Relaxed point defects in CdZn3S4 (I-42m)

Each is one defect in a periodic cell, named by the atoms that it adds and removes. Nearby atoms may have rearranged, and its site needn't be the most stable one. Unless it was free, the lattice is the bulk crystal's, which may come from another functional.

S in place of one Zn atom (Cd6S25Zn17, charge +1, atomic moments summing to 0.7 μB), relaxed in r2SCAN:
48
Lattice="2.758 -8.274 -5.4919 2.758 8.274 -5.4919 8.274 -2.758 5.4919" pbc="T T T"
Zn 5.385 -2.881 -8.371
S 6.754 -1.233 -7.191
S 4.263 1.237 -7.185
S 4.186 -4.204 -6.928
S 5.467 -0.044 -6.04
Zn 5.541 -5.468 -5.523
Zn 5.515 5.514 -5.483
Cd 2.787 -2.715 -5.423
Cd 8.225 -2.718 -5.449
Cd 2.789 2.696 -5.429
Cd 8.262 2.712 -5.374
S 4.238 -6.769 -4.105
S 12.295 -4.225 -4.099
S 9.711 -1.259 -4.064
S 6.803 -4.195 -4.03
S 4.24 4.192 -4.043
S 6.866 1.321 -3.859
S 4.164 -1.374 -3.847
Zn 5.651 -8.122 -2.867
Zn 10.875 -2.874 -2.866
Zn 2.88 -5.378 -2.849
Zn 8.278 -5.516 -2.749
Zn 5.522 2.759 -2.681
Zn 11.027 2.761 -2.704
Zn 8.288 5.51 -2.729
Zn 5.53 -2.784 -2.649
Zn 2.75 -0.015 -2.644
Zn 8.288 -0.015 -2.648
S 9.564 -9.554 -1.446
S 6.978 -6.938 -1.415
S 4.071 -4.097 -1.36
S 9.561 -4.076 -1.411
S 1.436 -1.48 -1.385
S 6.999 -1.488 -1.384
S 9.623 1.424 -1.377
S 4.057 1.475 -1.402
S 6.942 4.115 -1.407
Cd 11.017 -11.008 -0.007
Zn 8.293 -8.257 -0.013
Zn 8.283 -2.768 0.047
Cd 5.522 -0.01 0.006
Zn 8.238 2.739 -0.031
S 6.975 1.461 1.441
S 9.553 -6.969 1.465
S 6.993 -4.058 1.482
S 4.055 -1.473 1.466
S 9.602 -1.49 1.487
Zn 8.269 -0.004 2.738

Cd in place of one S atom (Cd7S23Zn18, charge +2), relaxed in r2SCAN:
48
Lattice="2.758 -8.274 -5.4919 2.758 8.274 -5.4919 8.274 -2.758 5.4919" pbc="T T T"
Zn 5.538 -2.75 -8.311
Zn 8.558 -0.392 -7.943
Zn 5.128 3.037 -7.941
S 4.186 -4.179 -7.009
S 6.787 -1.333 -6.899
S 4.183 1.265 -6.918
Zn 5.789 -5.248 -5.865
Zn 5.531 0.029 -5.456
Zn 11.025 -0.01 -5.472
Cd 8.27 2.746 -5.463
Zn 5.514 5.514 -5.485
Cd 8.283 -2.799 -5.427
S 4.213 -1.29 -4.079
S 9.732 -1.292 -4.055
S 4.238 4.212 -4.071
S 6.742 -4.291 -4.034
S 12.34 -4.193 -4.044
S 6.832 1.294 -4.038
Cd 4.354 -6.68 -3.879
Zn 8.307 -5.561 -2.778
Zn 10.989 -2.768 -2.764
Zn 5.48 -2.722 -2.775
Zn 2.743 -0.011 -2.79
Zn 5.556 2.769 -2.777
Zn 8.277 -0.007 -2.737
Zn 10.976 2.79 -2.738
Zn 8.306 5.474 -2.737
S 6.964 -6.984 -1.459
S 4.056 -4.075 -1.459
S 9.533 -4.065 -1.475
S 1.487 -1.468 -1.454
S 6.971 -1.488 -1.482
S 4.097 1.417 -1.504
S 9.558 -9.543 -1.443
S 9.571 1.457 -1.441
S 6.972 4.063 -1.437
Cd 10.955 5.438 -0.112
Cd 11.033 -5.469 -0.03
Zn 8.258 -2.763 -0.024
Cd 5.578 0.002 -0.022
Cd 10.983 -0.003 0.046
Zn 8.291 2.768 -0.014
S 9.534 -6.915 1.413
S 6.973 -4.052 1.423
S 4.119 -1.498 1.406
S 9.542 -1.486 1.448
S 7 1.466 1.413
Zn 8.255 -0.019 2.707

Cd in place of one S atom (Cd7S23Zn18, charge +4), relaxed in r2SCAN:
48
Lattice="2.758 -8.274 -5.4919 2.758 8.274 -5.4919 8.274 -2.758 5.4919" pbc="T T T"
Zn 5.495 -2.777 -8.323
Zn 8.622 -0.531 -7.897
Zn 4.965 3.136 -7.891
S 4.154 -4.179 -7
S 4.217 1.259 -6.971
S 6.775 -1.343 -6.942
Zn 5.845 -5.179 -5.988
Cd 2.775 -2.691 -5.527
Cd 8.357 -2.749 -5.538
Zn 5.541 0.03 -5.502
Zn 11.109 -0.159 -5.34
Zn 5.346 5.592 -5.349
Cd 8.288 2.771 -5.197
S 6.748 -4.264 -4.073
S 4.201 -1.246 -4.111
S 12.317 -4.209 -4.042
S 9.686 -1.318 -4.019
S 6.801 1.247 -4.025
S 4.198 4.158 -4.042
Cd 5.203 -5.793 -2.798
Zn 8.447 -5.533 -2.784
Zn 10.995 -2.779 -2.768
Zn 5.478 -2.56 -2.778
Zn 2.745 0.022 -2.808
Zn 5.548 2.736 -2.768
Zn 8.28 5.468 -2.758
Zn 8.275 0.016 -2.697
Zn 10.983 2.773 -2.74
S 9.519 -9.515 -1.478
S 6.95 -6.985 -1.471
S 9.551 -4.045 -1.46
S 1.52 -1.489 -1.484
S 6.985 -1.475 -1.461
S 4.091 1.399 -1.491
S 6.986 4.027 -1.458
S 4.031 -4.056 -1.445
S 9.588 1.462 -1.435
Cd 10.742 5.232 -0.345
Zn 8.291 -2.735 -0.032
Cd 5.579 0.012 -0.023
Cd 10.981 -0.048 0.019
Zn 8.283 2.736 0
S 9.511 -6.887 1.365
S 4.123 -1.517 1.376
S 9.55 -1.484 1.444
S 7.012 1.434 1.414
S 7.037 -3.996 1.461
Zn 8.288 -0.03 2.693

Cd in place of one S atom (Cd7S23Zn18, charge -2), relaxed in r2SCAN:
48
Lattice="2.758 -8.274 -5.4919 2.758 8.274 -5.4919 8.274 -2.758 5.4919" pbc="T T T"
Zn 5.258 2.232 -8.455
Zn 5.541 -2.625 -8.383
Zn 8.445 -0.06 -8.009
S 4.165 -4.094 -7.209
S 6.841 -1.358 -6.875
S 4.067 1.17 -6.746
Zn 5.025 -6.068 -6.289
Cd 2.768 -2.911 -5.465
Cd 8.214 -2.869 -5.394
Zn 5.523 -0.071 -5.441
Zn 11.188 -0.047 -5.312
Cd 2.93 -7.494 -5.217
S 12.413 -4.055 -4.179
S 4.217 -1.401 -4.051
S 6.904 1.257 -4.1
S 4.249 4.265 -4.114
S 9.752 -1.374 -4.004
S 6.732 -4.28 -3.943
Cd 4.965 -6.363 -3.779
Zn 5.618 2.803 -2.897
Zn 2.705 -0.12 -2.792
Zn 8.228 -5.535 -2.676
Zn 11.037 -2.875 -2.713
Zn 8.311 -0.025 -2.722
Zn 5.514 -2.787 -2.641
S 4.195 1.4 -1.767
S 9.5 -9.53 -1.536
S 4 -4.095 -1.461
S 6.963 4.079 -1.47
S 9.568 -4.115 -1.379
S 6.957 -1.414 -1.394
S 9.557 1.491 -1.425
S 1.361 -1.318 -1.333
S 7.171 -7.016 -1.205
Cd 5.526 -5.498 -0.089
Zn 2.754 -2.705 -0.112
Zn 8.258 -2.759 -0.005
Cd 5.363 0.063 0.014
Zn 8.307 2.852 0.004
Cd 10.979 0.04 0.066
S 6.898 1.556 1.349
S 6.974 -4.069 1.424
S 4.054 -1.521 1.447
S 9.51 -1.458 1.459
S 9.569 -6.912 1.63
Zn 8.127 0.056 2.643
Zn 5.531 -2.772 2.708
Zn 8.291 -5.408 2.832

Cd in place of one S atom (Cd7S23Zn18, charge -4), loosely relaxed in r2SCAN:
48
Lattice="2.758 -8.274 -5.4919 2.758 8.274 -5.4919 8.274 -2.758 5.4919" pbc="T T T"
Zn 7.978 -0.105 -8.502
Zn 5.338 2.415 -8.524
Zn 5.473 -2.595 -8.376
S 4.162 -4.111 -7.226
S 6.787 -1.41 -6.836
S 4.113 1.243 -6.781
Zn 4.957 -6.089 -6.15
Zn 5.524 -0.044 -5.472
Cd 2.885 -3.022 -5.364
Cd 8.337 -2.776 -5.414
Cd 3.294 -7.767 -4.852
S 12.287 -4.084 -4.155
S 6.904 1.289 -4.11
S 4.22 4.297 -4.098
S 4.272 -1.382 -4.033
S 9.801 -1.287 -3.969
S 7.005 -4.103 -3.813
Cd 5.024 -5.94 -3.643
Zn 5.603 2.826 -2.897
Zn 2.737 -0.114 -2.79
Zn 11.026 -2.833 -2.678
Zn 8.308 0.009 -2.728
Zn 8.325 -5.532 -2.564
Zn 5.585 -2.73 -2.592
S 4.185 1.433 -1.745
S 6.983 4.063 -1.482
S 9.635 -9.653 -1.387
S 7.103 -7.086 -1.352
S 1.385 -1.371 -1.414
S 9.533 1.511 -1.399
S 9.672 -4.12 -1.266
S 4.045 -3.94 -1.344
S 6.994 -1.338 -1.327
Cd 5.567 -5.53 -0.157
Zn 8.286 -2.759 0.008
Zn 2.762 -2.613 -0.022
Zn 8.42 -8.302 0.062
Cd 10.988 0.046 0.057
Cd 5.291 0.088 0.058
Zn 8.23 2.809 0.06
S 6.957 -4.061 1.396
S 6.883 1.481 1.416
S 4.12 -1.547 1.517
S 9.535 -1.453 1.469
S 9.458 -6.882 1.574
Zn 8.116 -0.015 2.737
Zn 8.242 -5.399 2.806
Zn 5.613 -2.741 2.778

Cd in place of one S atom (Cd7S23Zn18, charge +1, atomic moments summing to 0.5 μB), loosely relaxed in r2SCAN:
48
Lattice="2.758 -8.274 -5.4919 2.758 8.274 -5.4919 8.274 -2.758 5.4919" pbc="T T T"
Zn 5.536 -2.678 -8.356
Zn 8.445 -0.179 -7.882
Zn 5.228 2.977 -7.862
S 4.157 -4.114 -7.111
S 4.177 1.238 -6.881
S 6.807 -1.399 -6.848
Zn 5.565 -5.394 -5.912
Zn 5.545 -0.024 -5.465
Cd 8.292 2.727 -5.461
Cd 8.246 -2.889 -5.399
Zn 11.082 -0.076 -5.414
S 12.433 -4.087 -4.158
S 6.647 -4.398 -4.07
S 4.207 -1.329 -4.089
S 4.232 4.219 -4.072
S 9.716 -1.35 -4.044
S 6.829 1.275 -4.045
Cd 4.427 -6.663 -3.815
Zn 8.284 -5.573 -2.785
Zn 5.48 -2.773 -2.785
Zn 11.042 -2.806 -2.788
Zn 2.727 -0.046 -2.808
Zn 5.552 2.764 -2.785
Zn 8.262 5.51 -2.754
Zn 8.277 -0.025 -2.741
Zn 10.989 2.771 -2.738
S 4.086 1.406 -1.555
S 9.532 -9.528 -1.506
S 9.547 -4.079 -1.495
S 1.465 -1.477 -1.469
S 6.954 -1.501 -1.484
S 6.969 4.06 -1.455
S 4.07 -4.028 -1.373
S 9.569 1.444 -1.446
S 7.093 -6.975 -1.331
Cd 0.141 0.207 -0.133
Cd 11.006 -5.521 -0.03
Zn 8.259 -2.785 -0.039
Zn 2.739 -2.695 0.042
Cd 5.531 -0.007 -0.023
Zn 8.337 2.822 -0.026
Cd 10.986 -0.003 0.052
S 6.971 -4.048 1.438
S 9.529 -1.488 1.431
S 6.99 1.503 1.354
S 9.589 -6.983 1.484
S 4.044 -1.412 1.472
Zn 8.223 0.011 2.664

Cd in place of one S atom (Cd7S23Zn18, charge +3, atomic moments summing to 0.5 μB), relaxed in r2SCAN:
48
Lattice="2.758 -8.274 -5.4919 2.758 8.274 -5.4919 8.274 -2.758 5.4919" pbc="T T T"
Zn 5.531 -2.763 -8.311
Zn 8.534 -0.427 -7.96
Zn 5.058 3.042 -7.956
S 4.179 -4.167 -6.99
S 6.774 -1.336 -6.905
S 4.189 1.26 -6.926
Zn 5.804 -5.222 -5.898
Cd 8.33 -2.759 -5.491
Cd 2.775 -2.693 -5.512
Zn 5.534 0.035 -5.466
Zn 11.041 -0.062 -5.422
Zn 5.456 5.526 -5.431
Cd 8.295 2.774 -5.324
S 4.219 -1.269 -4.073
S 4.225 4.186 -4.057
S 6.761 -4.268 -4.028
S 12.328 -4.203 -4.03
S 9.708 -1.296 -4.032
S 6.824 1.28 -4.029
Cd 4.97 -6.052 -3.148
Zn 8.395 -5.536 -2.76
Zn 10.993 -2.764 -2.76
Zn 5.496 -2.64 -2.753
Zn 2.757 0.019 -2.787
Zn 5.558 2.759 -2.771
Zn 8.277 0.014 -2.71
Zn 10.993 2.78 -2.73
Zn 8.285 5.491 -2.737
S 9.545 -9.516 -1.45
S 6.948 -6.956 -1.471
S 4.072 -4.094 -1.466
S 9.553 -4.043 -1.451
S 1.52 -1.476 -1.461
S 6.99 -1.472 -1.455
S 4.103 1.422 -1.483
S 9.581 1.47 -1.431
S 6.983 4.049 -1.44
Cd 10.821 5.301 -0.252
Zn 8.278 -2.748 -0.009
Cd 5.58 0.012 -0.014
Cd 10.98 -0.017 0.038
Zn 8.28 2.751 0.003
S 9.52 -6.898 1.385
S 4.117 -1.5 1.394
S 7.006 1.45 1.429
S 7.009 -4.014 1.469
S 9.552 -1.48 1.458
Zn 8.285 -0.015 2.713

Cd in place of one S atom (Cd7S23Zn18, charge -1, atomic moments summing to 0.5 μB), relaxed in r2SCAN:
48
Lattice="2.758 -8.274 -5.4919 2.758 8.274 -5.4919 8.274 -2.758 5.4919" pbc="T T T"
Zn 5.553 -2.591 -8.355
Zn 8.389 -0.049 -8.03
Zn 5.477 2.75 -8.048
S 4.145 -4.07 -7.214
S 6.849 -1.36 -6.845
S 4.146 1.266 -6.82
Zn 4.952 -6.034 -6.344
Cd 3.124 -7.826 -5.584
Zn 5.521 -0.037 -5.475
Cd 8.141 -2.947 -5.376
Zn 11.081 -0.07 -5.36
Cd 2.717 2.778 -5.412
S 12.496 -3.97 -4.197
S 4.237 -1.414 -4.103
S 6.869 1.261 -4.071
S 4.233 4.263 -4.061
S 6.629 -4.427 -3.977
S 9.689 -1.393 -4.03
Cd 4.699 -6.394 -3.813
Zn 2.762 -0.129 -2.843
Zn 5.594 2.785 -2.842
Zn 8.244 -5.524 -2.699
Zn 5.502 -2.832 -2.698
Zn 11.068 -2.793 -2.742
Zn 8.284 -0.037 -2.723
Zn 11.003 2.758 -2.714
Zn 8.279 5.497 -2.742
S 4.146 1.394 -1.689
S 9.504 -9.537 -1.484
S 1.446 -1.474 -1.469
S 9.596 -4.086 -1.42
S 6.951 -1.47 -1.43
S 9.546 1.461 -1.411
S 6.958 4.069 -1.444
S 7.118 -6.994 -1.271
S 4.035 -3.975 -1.285
Cd 11.006 -5.666 0.021
Cd 5.541 -5.521 -0.018
Zn 8.271 -2.774 -0.011
Cd 5.44 0.039 -0.003
Zn 8.357 2.89 0.008
Zn 2.744 -2.642 0.051
S 6.935 1.569 1.341
S 6.986 -4.062 1.455
S 4.095 -1.451 1.5
S 9.516 -1.473 1.47
S 9.549 -7.002 1.567
Zn 8.116 0.055 2.65

Cd in place of one S atom (Cd7S23Zn18, charge -3, atomic moments summing to 0.5 μB), relaxed in r2SCAN:
48
Lattice="2.758 -8.274 -5.4919 2.758 8.274 -5.4919 8.274 -2.758 5.4919" pbc="T T T"
Zn 5.264 2.315 -8.488
Zn 5.532 -2.609 -8.383
Zn 8.366 -0.062 -8.114
S 4.16 -4.092 -7.233
S 6.838 -1.386 -6.859
S 4.087 1.189 -6.767
Zn 4.993 -6.052 -6.235
Zn 5.531 -0.068 -5.46
Cd 2.803 -2.937 -5.447
Cd 8.247 -2.871 -5.365
Zn 11.207 -0.044 -5.333
Cd 2.975 -7.562 -5.173
S 12.379 -4.071 -4.181
S 6.91 1.26 -4.109
S 4.234 4.264 -4.106
S 4.231 -1.391 -4.048
S 9.783 -1.346 -3.992
S 6.761 -4.278 -3.932
Cd 4.904 -6.288 -3.742
Zn 5.615 2.798 -2.903
Zn 2.714 -0.111 -2.785
Zn 8.236 -5.544 -2.668
Zn 11.038 -2.866 -2.707
Zn 8.309 -0.029 -2.728
Zn 5.517 -2.801 -2.642
S 4.182 1.422 -1.746
S 9.527 -9.555 -1.529
S 6.97 4.069 -1.489
S 9.588 -4.125 -1.366
S 3.992 -4.043 -1.414
S 6.962 -1.415 -1.392
S 1.361 -1.33 -1.354
S 9.548 1.485 -1.417
S 7.158 -7.052 -1.243
Cd 5.533 -5.51 -0.127
Zn 2.744 -2.675 -0.072
Zn 8.268 -2.766 -0.007
Cd 5.343 0.049 0.017
Zn 8.281 2.84 0.007
Cd 10.989 0.033 0.054
S 6.889 1.53 1.35
S 6.976 -4.081 1.406
S 4.079 -1.544 1.466
S 9.521 -1.46 1.45
S 9.532 -6.875 1.614
Zn 8.127 0.04 2.643
Zn 5.555 -2.785 2.708
Zn 8.266 -5.407 2.835

Zn in place of one S atom (Cd6S23Zn19, charge +2), loosely relaxed in r2SCAN:
48
Lattice="2.758 -8.274 -5.4919 2.758 8.274 -5.4919 8.274 -2.758 5.4919" pbc="T T T"
Zn 5.537 -2.758 -8.305
Zn 8.521 -0.346 -7.98
Zn 5.164 3.006 -7.981
S 4.189 -4.186 -6.994
S 6.782 -1.322 -6.912
S 4.191 1.264 -6.933
Zn 5.756 -5.276 -5.813
Zn 5.528 0.03 -5.46
Zn 11.02 -0.008 -5.478
Cd 8.271 2.747 -5.46
Zn 5.514 5.508 -5.487
Cd 8.271 -2.796 -5.436
S 4.215 -1.288 -4.078
S 9.73 -1.294 -4.06
S 4.237 4.208 -4.07
S 6.741 -4.289 -4.026
S 12.345 -4.192 -4.04
S 6.831 1.292 -4.038
Zn 4.337 -6.685 -3.877
Zn 8.309 -5.56 -2.778
Zn 10.984 -2.768 -2.764
Zn 5.478 -2.723 -2.77
Zn 2.754 -0.003 -2.788
Zn 5.555 2.766 -2.775
Zn 8.277 -0.008 -2.738
Zn 10.985 2.787 -2.735
Zn 8.302 5.484 -2.731
S 6.958 -6.978 -1.464
S 4.055 -4.083 -1.462
S 9.534 -4.065 -1.471
S 6.972 -1.488 -1.478
S 4.091 1.425 -1.486
S 9.572 -9.538 -1.437
S 1.493 -1.46 -1.45
S 9.574 1.457 -1.441
S 6.973 4.063 -1.436
Cd 10.949 5.428 -0.117
Cd 11.034 -5.468 -0.029
Zn 8.26 -2.762 -0.019
Cd 5.578 0.001 -0.018
Cd 10.994 -0.005 0.033
Zn 8.293 2.768 -0.014
S 9.538 -6.92 1.407
S 6.974 -4.05 1.431
S 4.11 -1.491 1.406
S 9.554 -1.483 1.443
S 7.005 1.465 1.416
Zn 8.269 -0.015 2.704

Zn in place of one S atom (Cd6S23Zn19, charge +4), loosely relaxed in r2SCAN:
48
Lattice="2.758 -8.274 -5.4919 2.758 8.274 -5.4919 8.274 -2.758 5.4919" pbc="T T T"
Zn 5.487 -2.787 -8.335
Zn 8.547 -0.448 -7.948
Zn 5.06 3.067 -7.934
S 4.148 -4.197 -7.016
S 6.756 -1.348 -6.953
S 4.197 1.257 -6.978
Zn 5.792 -5.229 -5.947
Cd 8.359 -2.723 -5.558
Zn 5.526 0.032 -5.528
Zn 11.128 -0.158 -5.324
Zn 5.358 5.603 -5.333
Cd 8.253 2.724 -5.111
S 6.746 -4.267 -4.095
S 12.313 -4.209 -4.061
S 4.172 -1.241 -4.142
S 4.199 4.149 -4.058
S 9.682 -1.307 -4.025
S 6.758 1.212 -3.994
Zn 8.488 -5.559 -2.813
Zn 10.991 -2.781 -2.778
Zn 5.472 -2.508 -2.815
Zn 2.721 0.01 -2.819
Zn 8.265 0.001 -2.687
Zn 5.511 2.72 -2.746
Zn 10.996 2.754 -2.748
Zn 8.254 5.466 -2.741
Zn 5.64 -5.374 -2.469
S 9.505 -9.515 -1.477
S 6.904 -6.947 -1.503
S 4.087 -4.1 -1.489
S 9.54 -4.055 -1.477
S 1.523 -1.51 -1.482
S 6.974 -1.491 -1.456
S 4.055 1.378 -1.487
S 9.582 1.459 -1.453
S 6.964 4.013 -1.456
Cd 10.75 5.235 -0.355
Cd 11.037 -5.475 -0.058
Zn 8.266 -2.773 -0.033
Cd 10.97 -0.057 0.005
Cd 5.548 -0.004 -0.038
Zn 8.283 2.731 -0.017
S 9.535 -6.907 1.377
S 4.112 -1.505 1.393
S 9.528 -1.505 1.425
S 7.013 1.405 1.38
S 7.013 -4.012 1.475
Zn 8.277 -0.049 2.682

Zn in place of one S atom (Cd6S23Zn19, charge -2), relaxed in r2SCAN:
48
Lattice="2.758 -8.274 -5.4919 2.758 8.274 -5.4919 8.274 -2.758 5.4919" pbc="T T T"
Zn 5.556 -2.608 -8.33
Zn 5.444 2.373 -8.327
S 4.217 -4.113 -7.137
S 6.876 -1.321 -6.865
S 4.106 1.219 -6.763
Zn 5.207 -5.964 -6.035
Cd 8.157 -2.88 -5.351
Zn 5.53 -0.054 -5.446
Cd 2.729 2.809 -5.41
Zn 11.163 -0.009 -5.298
Cd 2.974 -7.43 -5.204
S 12.451 -4.023 -4.151
S 4.21 -1.386 -4.059
S 6.903 1.271 -4.08
S 4.26 4.279 -4.077
S 6.637 -4.396 -3.999
S 9.739 -1.365 -4.009
Zn 4.841 -6.489 -3.767
Zn 5.638 2.818 -2.861
Zn 2.72 -0.091 -2.771
Zn 8.214 -5.546 -2.705
Zn 5.491 -2.827 -2.694
Zn 11.06 -2.827 -2.711
Zn 8.312 -0.02 -2.716
Zn 5.693 -8.239 -2.557
S 4.206 1.414 -1.726
S 9.528 -9.496 -1.488
S 3.985 -4.068 -1.418
S 9.566 -4.099 -1.414
S 6.957 -1.457 -1.427
S 9.566 1.494 -1.413
S 6.967 4.107 -1.428
S 1.374 -1.295 -1.316
S 7.159 -6.978 -1.2
Cd 5.524 -5.473 -0.053
Zn 2.76 -2.661 -0.052
Cd 11.021 -5.654 0.019
Zn 8.272 -2.757 0.002
Cd 5.424 0.048 0.013
Zn 8.346 2.885 0.015
S 6.944 1.561 1.361
S 6.983 -4.047 1.452
S 4.094 -1.49 1.475
S 9.524 -1.447 1.467
S 9.584 -6.916 1.646
Zn 8.182 0.079 2.685
Zn 8.305 -5.403 2.845
Zn 5.546 -2.75 2.754

Zn in place of one S atom (Cd6S23Zn19, charge -4), loosely relaxed in r2SCAN:
48
Lattice="2.758 -8.274 -5.4919 2.758 8.274 -5.4919 8.274 -2.758 5.4919" pbc="T T T"
Zn 5.477 2.541 -8.452
Zn 8.044 -0.049 -8.412
Zn 5.489 -2.614 -8.343
S 4.17 -4.125 -7.177
S 6.815 -1.418 -6.825
S 4.143 1.263 -6.825
Zn 5.077 -5.951 -5.942
Zn 5.529 -0.035 -5.491
Cd 2.812 -2.935 -5.424
Cd 8.276 -2.851 -5.323
Cd 3.311 -7.74 -4.847
S 12.322 -4.098 -4.148
S 4.25 -1.363 -4.052
S 6.903 1.294 -4.115
S 4.222 4.295 -4.095
S 9.799 -1.289 -3.992
S 6.799 -4.283 -3.908
Zn 4.916 -6.127 -3.62
Zn 5.602 2.821 -2.89
Zn 2.739 -0.08 -2.779
Zn 11.048 -2.814 -2.711
Zn 8.321 0.019 -2.743
Zn 8.263 -5.554 -2.634
Zn 5.536 -2.79 -2.647
S 4.161 1.46 -1.703
S 6.974 4.076 -1.476
S 9.669 -9.662 -1.372
S 9.615 -4.099 -1.356
S 6.986 -1.386 -1.401
S 1.38 -1.334 -1.401
S 9.543 1.517 -1.403
S 7.122 -7.093 -1.337
S 4.003 -3.931 -1.334
Cd 5.548 -5.536 -0.199
Zn 8.274 -2.759 -0.002
Zn 2.756 -2.585 -0.004
Cd 5.337 0.047 0.02
Cd 11.01 0.041 0.034
Zn 8.444 -8.305 0.07
Zn 8.228 2.819 0.056
S 6.95 -4.067 1.387
S 9.54 -1.452 1.447
S 6.9 1.459 1.41
S 4.124 -1.52 1.531
S 9.497 -6.883 1.577
Zn 8.144 -0.022 2.744
Zn 8.26 -5.391 2.799
Zn 5.616 -2.737 2.786

Zn in place of one S atom (Cd6S23Zn19, charge +1, atomic moments summing to 0.5 μB), relaxed in r2SCAN:
48
Lattice="2.758 -8.274 -5.4919 2.758 8.274 -5.4919 8.274 -2.758 5.4919" pbc="T T T"
Zn 5.544 -2.686 -8.343
Zn 8.401 -0.13 -7.942
Zn 5.234 2.974 -7.923
S 4.159 -4.129 -7.102
S 6.812 -1.386 -6.854
S 4.205 1.24 -6.912
Zn 5.495 -5.439 -5.84
Cd 2.934 -8.016 -5.568
Zn 5.545 -0.027 -5.464
Zn 5.506 5.562 -5.454
Cd 8.228 -2.899 -5.403
Zn 11.063 -0.072 -5.422
Cd 8.292 2.727 -5.446
S 12.455 -4.081 -4.154
S 6.632 -4.411 -4.056
S 4.202 -1.332 -4.089
S 4.232 4.212 -4.073
S 9.708 -1.355 -4.048
S 6.821 1.274 -4.036
Zn 4.485 -6.725 -3.835
Zn 8.281 -5.576 -2.782
Zn 5.479 -2.777 -2.782
Zn 11.045 -2.806 -2.797
Zn 2.731 -0.043 -2.806
Zn 5.544 2.765 -2.774
Zn 8.276 -0.027 -2.74
Zn 11.001 2.787 -2.717
Zn 8.265 5.513 -2.747
S 9.55 -9.53 -1.489
S 9.547 -4.072 -1.501
S 6.95 -1.501 -1.483
S 4.061 1.42 -1.532
S 6.972 4.059 -1.45
S 4.066 -4.057 -1.396
S 1.467 -1.45 -1.438
S 9.576 1.444 -1.446
S 7.074 -6.976 -1.343
Cd 11.005 -5.517 -0.043
Zn 8.257 -2.783 -0.04
Cd 5.525 -0.002 -0.025
Cd 11.004 -0.013 0.036
Zn 8.355 2.831 -0.028
S 6.992 1.51 1.348
S 6.976 -4.047 1.446
S 9.535 -1.486 1.424
S 9.574 -6.966 1.466
S 4.049 -1.418 1.469
Zn 8.221 0.016 2.654

Zn in place of one S atom (Cd6S23Zn19, charge +3, atomic moments summing to 0.5 μB), relaxed in r2SCAN:
48
Lattice="2.758 -8.274 -5.4919 2.758 8.274 -5.4919 8.274 -2.758 5.4919" pbc="T T T"
Zn 5.527 -2.771 -8.308
Zn 8.44 -0.299 -8.046
Zn 5.178 2.961 -8.028
S 4.181 -4.185 -6.989
S 4.195 1.26 -6.953
S 6.771 -1.327 -6.928
Zn 5.764 -5.267 -5.856
Cd 8.316 -2.743 -5.519
Zn 5.519 0.024 -5.495
Zn 11.048 -0.071 -5.412
Zn 5.448 5.531 -5.418
Cd 8.288 2.766 -5.263
S 4.207 -1.27 -4.089
S 4.221 4.173 -4.06
S 6.737 -4.294 -4.016
S 12.328 -4.207 -4.036
S 9.695 -1.3 -4.04
S 6.797 1.26 -4.025
Zn 5.219 -5.816 -2.895
Zn 8.409 -5.542 -2.755
Zn 10.99 -2.769 -2.768
Zn 5.496 -2.614 -2.768
Zn 2.751 0.013 -2.796
Zn 5.535 2.741 -2.756
Zn 8.269 0.011 -2.71
Zn 11.013 2.75 -2.74
Zn 8.256 5.505 -2.739
S 9.532 -9.514 -1.458
S 6.922 -6.927 -1.469
S 4.112 -4.117 -1.482
S 1.529 -1.495 -1.472
S 4.08 1.409 -1.472
S 9.549 -4.044 -1.449
S 6.985 -1.476 -1.449
S 9.574 1.469 -1.439
S 6.97 4.041 -1.441
Cd 10.801 5.275 -0.291
Cd 11.044 -5.467 -0.028
Zn 8.271 -2.755 -0.001
Cd 5.562 0.003 -0.011
Cd 10.99 -0.024 0.01
Zn 8.279 2.75 0.002
S 9.549 -6.929 1.39
S 4.085 -1.478 1.403
S 9.556 -1.478 1.448
S 7.001 1.443 1.422
S 7.011 -4.012 1.49
Zn 8.285 -0.019 2.706

Zn in place of one S atom (Cd6S23Zn19, charge -1, atomic moments summing to 0.6 μB), loosely relaxed in r2SCAN:
48
Lattice="2.758 -8.274 -5.4919 2.758 8.274 -5.4919 8.274 -2.758 5.4919" pbc="T T T"
Zn 5.552 -2.59 -8.344
Zn 5.561 2.745 -8.052
Zn 8.32 0.038 -8.034
S 4.174 -4.07 -7.167
S 6.846 -1.353 -6.832
S 4.17 1.285 -6.837
Zn 5.121 -5.864 -6.068
Cd 3.249 -7.726 -5.512
Zn 5.521 -0.022 -5.47
Cd 8.106 -2.961 -5.358
Cd 2.745 2.794 -5.418
Zn 11.102 -0.059 -5.347
S 12.517 -3.952 -4.183
S 4.228 -1.393 -4.094
S 6.542 -4.518 -4.002
S 9.683 -1.393 -4.041
S 6.859 1.277 -4.047
S 4.252 4.276 -4.05
Zn 4.676 -6.395 -3.731
Zn 2.767 -0.093 -2.816
Zn 5.598 2.806 -2.804
Zn 8.235 -5.561 -2.716
Zn 5.483 -2.84 -2.714
Zn 11.078 -2.778 -2.746
Zn 8.296 -0.029 -2.723
Zn 11.027 2.778 -2.695
S 4.142 1.421 -1.645
S 9.573 -4.079 -1.452
S 6.956 -1.485 -1.451
S 9.577 -9.527 -1.431
S 1.458 -1.433 -1.426
S 9.558 1.47 -1.409
S 6.969 4.094 -1.409
S 7.113 -6.991 -1.254
S 4.052 -3.96 -1.262
Cd 10.985 -5.635 0.013
Cd 5.555 -5.507 0.018
Zn 8.278 -2.765 -0.005
Cd 5.474 0.031 -0.01
Zn 8.385 2.901 0.026
Zn 2.779 -2.61 0.082
S 6.966 1.559 1.351
S 6.993 -4.036 1.48
S 9.539 -1.461 1.463
S 4.103 -1.396 1.549
S 9.581 -6.998 1.593
Zn 8.172 0.059 2.675
Zn 5.547 -2.731 2.799
